Relaxed surfaces of MoTaO4 (I41md)

Miller indices refer to the conventional cell with roughly a = 6.8 Å, c = 6.0 Å. A slab's termination, or an adsorbate's site, needn't be the most stable one. Unless it was free, the lattice is the bulk crystal's, which may come from another functional.

A (100) slab with H added as an adsorbate (1 H, 6 Mo, 24 O and 6 Ta atoms, net moment 2.6 μB), relaxed in RPBE with the first 24 atoms held:
37
Lattice="6.2415 0 0 0 6.873 0 0 0 24.5059" pbc="T T F"
O 4.656 0 6.244
O 1.616 0 6.334
Ta 3.19 0 7.393
O 3.223 2.127 7.409
O 6.102 2.134 7.372
O 3.223 4.747 7.409
O 6.102 4.739 7.372
Mo 0.001 0 7.507
Mo 1.527 3.437 7.514
Ta 4.695 3.437 7.826
O 4.602 0 8.891
O 1.591 0 8.963
O 1.551 3.437 9.478
O 4.741 3.437 9.692
Ta 1.626 0 11.003
Mo 4.677 0 11.003
O 0.085 1.411 11.003
O 3.056 1.365 11.003
Ta 0.27 3.437 11.003
Mo 2.946 3.437 11.003
O 0.085 5.462 11.003
O 3.056 5.508 11.003
O 4.741 3.437 12.314
O 1.551 3.437 12.528
O 1.605 6.871 13.055
O 4.669 6.871 13.114
Ta 4.664 3.435 14.19
Ta 3.09 6.872 14.542
O 3.208 2.095 14.571
O 6.064 4.745 14.65
O 3.209 4.773 14.572
Mo 6.149 6.871 14.599
O 6.063 2.124 14.65
Mo 1.506 3.433 14.719
O 1.537 6.871 15.637
O 4.613 6.87 15.715
H 1.581 3.435 16.446

A (100) slab with H added as an adsorbate (1 H, 6 Mo, 24 O and 6 Ta atoms, net moment 1 μB), relaxed in RPBE with the first 24 atoms held:
37
Lattice="6.2415 0 0 0 6.873 0 0 0 24.5059" pbc="T T F"
O 4.656 0 6.244
O 1.616 0 6.334
Ta 3.19 0 7.393
O 3.223 2.127 7.409
O 6.102 2.134 7.372
O 3.223 4.747 7.409
O 6.102 4.739 7.372
Mo 0.001 0 7.507
Mo 1.527 3.437 7.514
Ta 4.695 3.437 7.826
O 4.602 0 8.891
O 1.591 0 8.963
O 1.551 3.437 9.478
O 4.741 3.437 9.692
Ta 1.626 0 11.003
Mo 4.677 0 11.003
O 0.085 1.411 11.003
O 3.056 1.365 11.003
Ta 0.27 3.437 11.003
Mo 2.946 3.437 11.003
O 0.085 5.462 11.003
O 3.056 5.508 11.003
O 4.741 3.437 12.314
O 1.551 3.437 12.528
O 1.61 0 13.137
O 4.55 0 13.118
Ta 4.658 3.437 14.177
Ta 3.238 0 14.542
Mo 6.165 0 14.506
Mo 1.464 3.437 14.482
O 3.183 2.107 14.596
O 3.183 4.766 14.596
O 6.055 2.124 14.674
O 6.055 4.749 14.674
O 1.591 0 15.844
O 4.556 0 15.862
H 1.547 0 16.81

A (100) slab (6 Mo, 24 O and 6 Ta atoms, net moment 1.9 μB), relaxed in RPBE with the first 24 atoms held:
36
Lattice="6.2415 0 0 0 6.873 0 0 0 24.5059" pbc="T T F"
O 4.656 0 6.244
O 1.616 0 6.334
Ta 3.19 0 7.393
O 3.223 2.127 7.409
O 6.102 2.134 7.372
O 3.223 4.747 7.409
O 6.102 4.739 7.372
Mo 0.001 0 7.507
Mo 1.527 3.437 7.514
Ta 4.695 3.437 7.826
O 4.602 0 8.891
O 1.591 0 8.963
O 1.551 3.437 9.478
O 4.741 3.437 9.692
Ta 1.626 0 11.003
Mo 4.677 0 11.003
O 0.085 1.411 11.003
O 3.056 1.365 11.003
Ta 0.27 3.437 11.003
Mo 2.946 3.437 11.003
O 0.085 5.462 11.003
O 3.056 5.508 11.003
O 4.741 3.437 12.314
O 1.551 3.437 12.528
O 1.589 6.87 13.044
O 4.599 6.87 13.116
Ta 4.686 3.434 14.179
Mo 1.516 3.432 14.491
Mo 6.236 6.87 14.498
O 3.217 2.125 14.593
O 6.094 2.13 14.635
O 3.212 4.746 14.592
O 6.094 4.735 14.638
Ta 3.182 6.868 14.612
O 1.61 0 15.674
O 4.652 6.867 15.758
